Crystal record: NiNa2CuO4 (P2/m)

This crystal was modelled from NiAg2CuO4 (P2/m; itself a constructed crystal) by replacing Ag by Na.

VASP relaxed the cell in r2SCAN, with PBE PAW potentials (O, Na_pv, Ni, Cu), a 520 eV cutoff, Gaussian smearing of 0.1 eV. That geometry also served for PBEsol+SOC (VASP). A copy was also relaxed with PBEsol (VASP).

Computing times, on virtual CPUs of a shared Intel Xeon server
Method | k-points | One run
r2SCAN (VASP) | 8×14×7 | not given
PBEsol (VASP) | 8×14×7 | not given
PBEsol+SOC (VASP) | 8×14×7 | not given
HSE06 (VASP) | 5×8×4 | not given
PBEsol+DMFT (w2dynamics) | 12×8×6 | 18 min on 8 CPUs
One run is the wall time to compute the 8-atom cell from scratch, at fixed geometry with those k-points, plus any analysis of its bands, orbitals and charges, which differs between methods. DMFT's k-points and times are for primitive cells, which can have fewer atoms, and one run covers its bands and all the iterations of its loop.

The cell's proportions changed by 86% as it relaxed. r2SCAN tends to overstate a metal's moments. r2SCAN often misses the gap of magnetic compounds like this one. The density of states is a broadened average over interpolated bands, and can be 20% or more from the value at the Fermi level itself. The spins were started parallel, and another order may lie lower.

data_NiNa2CuO4
_symmetry_space_group_name_H-M 'P2/m'
_symmetry_Int_Tables_number 10
_cell_length_a 5.001
_cell_length_b 2.964
_cell_length_c 5.399
_cell_angle_alpha 90
_cell_angle_beta 91.66
_cell_angle_gamma 90
loop_
_atom_site_label
_atom_site_fract_x
_atom_site_fract_y
_atom_site_fract_z
O1 0.6781 0 0.3083
O2 0.1616 0.5 0.3014
Ni1 0 0 0.5
Cu1 0.5 0.5 0.5
Na1 0 0 0
Na2 0.5 0.5 0

Formation energy (eV/atom): r2SCAN gives −1.229, PBEsol gives −1.024
Spin moment per atom (μB): r2SCAN gives 0.36, PBEsol gives 0.27, PBEsol+SOC gives 0.32
Volume per atom (Å³): r2SCAN gives 10.00, PBEsol gives 10.08
Density of states at E_F (states/eV per atom): r2SCAN gives 0.28, PBEsol gives 0.51, PBEsol+SOC gives 0.43

It has no band gap in r2SCAN, and the states at the Fermi level are mainly O p and Cu d. In Quantum ESPRESSO, PBEsol converged to another spin state. Dynamical mean-field theory (PBEsol+DMFT in w2dynamics; U = 9.4 eV and J = 0.98 eV on Cu d; U = 8.9 eV and J = 0.93 eV on Ni d; a static U of 8 eV on O p) describes the paramagnet at 600 K. Such results depend on U and J, and some true Mott insulators stay metals. The paramagnet is a metal whose quasiparticles are damped, so its mass enhancement is rough. It has a mass enhancement of 2.3 and unscreened d moments of up to 1.8 μB.

At 0 K, the machine-learned potential PET-OMat-S finds no imaginary vibration in a supercell of 64 atoms.